Relaxed structures: In0.125Ga0.875As0.1875Sb0.8125/In0.25Al0.25Ga0.5As0.25Sb0.75 on GaSb(001)

Each layer is strained to the substrate's lattice, and an alloy is one quasirandom cell.

Bulk In0.25Al0.25Ga0.5As0.25Sb0.75, strained in its (001) plane (4 Al, 4 As, 8 Ga, 4 In and 12 Sb atoms), relaxed in r2SCAN+rVV10:
32
Lattice="8.6394 0 0 0 8.6394 0 0 0 12.2157" pbc="T T T"
Ga 4.367 0.139 0.678
In 8.579 0.028 0.759
Al 4.259 4.191 0.762
Al 0.073 4.268 0.851
Sb 2.266 0.04 2.227
As 2.184 4.24 2.156
Sb 6.464 4.251 2.332
Sb 6.362 0.072 2.415
In 2.194 6.359 3.731
Al 6.449 6.462 3.821
In 2.171 2.24 3.923
Ga 6.457 2.187 3.993
As 4.412 2.189 5.4
As 8.538 2.174 5.376
Sb 4.382 6.458 5.437
Sb 8.581 6.482 5.404
Ga 4.359 0.124 6.806
Ga 8.603 0.142 6.828
Ga 4.368 4.204 6.825
Al 8.593 4.184 6.828
Sb 2.18 0.149 8.29
Sb 2.192 4.182 8.278
Sb 6.461 0.051 8.428
Sb 6.447 4.272 8.406
In 2.182 6.48 9.838
Ga 6.448 6.454 9.883
Ga 2.284 2.175 9.972
Ga 6.368 2.191 10.008
Sb 0.014 2.257 11.363
Sb 8.557 6.365 11.446
As 4.32 2.184 11.456
Sb 4.396 6.48 11.533

A superlattice of the two layers (7 Al, 12 As, 30 Ga, 11 In and 36 Sb atoms), relaxed in r2SCAN:
96
Lattice="8.6394 0 0 0 8.6394 0 0 0 36.4694" pbc="T T T"
In 8.62 0.098 0.631
Ga 8.583 4.212 0.695
Ga 4.372 0.126 0.79
Ga 4.378 4.199 0.867
Sb 2.104 4.195 2.221
Sb 2.206 0.125 2.277
Sb 6.472 0.019 2.398
Sb 6.545 4.283 2.382
In 2.075 6.466 3.834
Ga 2.054 2.175 3.901
Ga 6.594 2.155 3.938
Ga 6.571 6.468 3.897
As 0.012 2.154 5.347
Sb 4.315 2.17 5.325
Sb 4.395 6.478 5.41
As 8.565 6.483 5.371
Ga 8.632 0.002 6.709
Ga 8.63 4.317 6.704
Ga 4.329 0.042 6.877
Ga 4.33 4.288 6.863
Sb 2.116 0.015 8.313
Sb 6.528 0.029 8.327
Sb 2.133 4.313 8.295
Sb 6.511 4.297 8.306
Ga 2.165 6.476 9.805
Ga 6.484 6.472 9.797
Ga 2.068 2.175 9.867
Ga 6.582 2.177 9.869
Sb 4.34 2.142 11.332
As 8.633 2.241 11.255
Sb 0.002 6.4 11.284
Sb 4.327 6.496 11.358
Ga 8.635 4.208 12.748
In 8.617 0.105 12.792
Ga 4.357 0.017 12.931
Ga 4.335 4.301 12.851
Sb 2.133 4.224 14.297
Sb 6.516 4.3 14.345
Sb 2.202 0.093 14.436
Sb 6.457 0 14.546
Ga 2.095 2.203 15.978
Ga 6.55 2.229 15.976
In 2.073 6.436 15.988
Ga 6.564 6.394 15.981
As 0 2.285 17.339
Sb 4.326 2.222 17.456
As 8.536 6.347 17.471
Sb 4.413 6.439 17.545
In 8.574 0.04 18.774
Ga 4.385 0.045 18.937
Al 0.038 4.273 18.86
Al 4.241 4.295 19.107
As 2.08 4.263 20.316
Sb 2.207 0.019 20.36
Sb 6.525 4.266 20.508
Sb 6.437 0.053 20.573
In 2.117 6.365 21.902
In 2.136 2.233 22.049
Al 6.505 6.462 22.002
Ga 6.484 2.183 22.141
As 4.404 2.186 23.513
As 8.539 2.174 23.549
Sb 4.37 6.458 23.539
Sb 8.573 6.486 23.637
Ga 4.353 0.12 24.929
Ga 4.365 4.206 24.948
Ga 8.599 0.157 25.01
Al 8.595 4.173 25.008
Sb 2.185 0.15 26.437
Sb 2.201 4.178 26.435
Sb 6.447 0.053 26.573
Sb 6.435 4.267 26.556
In 2.176 6.484 27.986
Ga 6.446 6.457 28.029
Ga 2.28 2.166 28.124
Ga 6.361 2.184 28.156
Sb 0.008 2.245 29.522
As 4.315 2.17 29.592
Sb 8.553 6.373 29.605
Sb 4.392 6.49 29.669
Ga 4.366 0.141 31.046
Al 4.252 4.187 31.071
In 8.576 0.026 31.162
Al 0.065 4.267 31.217
As 2.209 4.232 32.479
Sb 2.281 0.04 32.619
Sb 6.418 4.248 32.653
Sb 6.342 0.075 32.808
In 2.26 6.323 34.078
Al 6.39 6.431 34.169
In 2.219 2.271 34.287
Ga 6.419 2.223 34.359
As 8.544 2.283 35.641
Sb 8.582 6.358 35.62
As 4.42 2.207 35.851
Sb 4.387 6.441 35.887
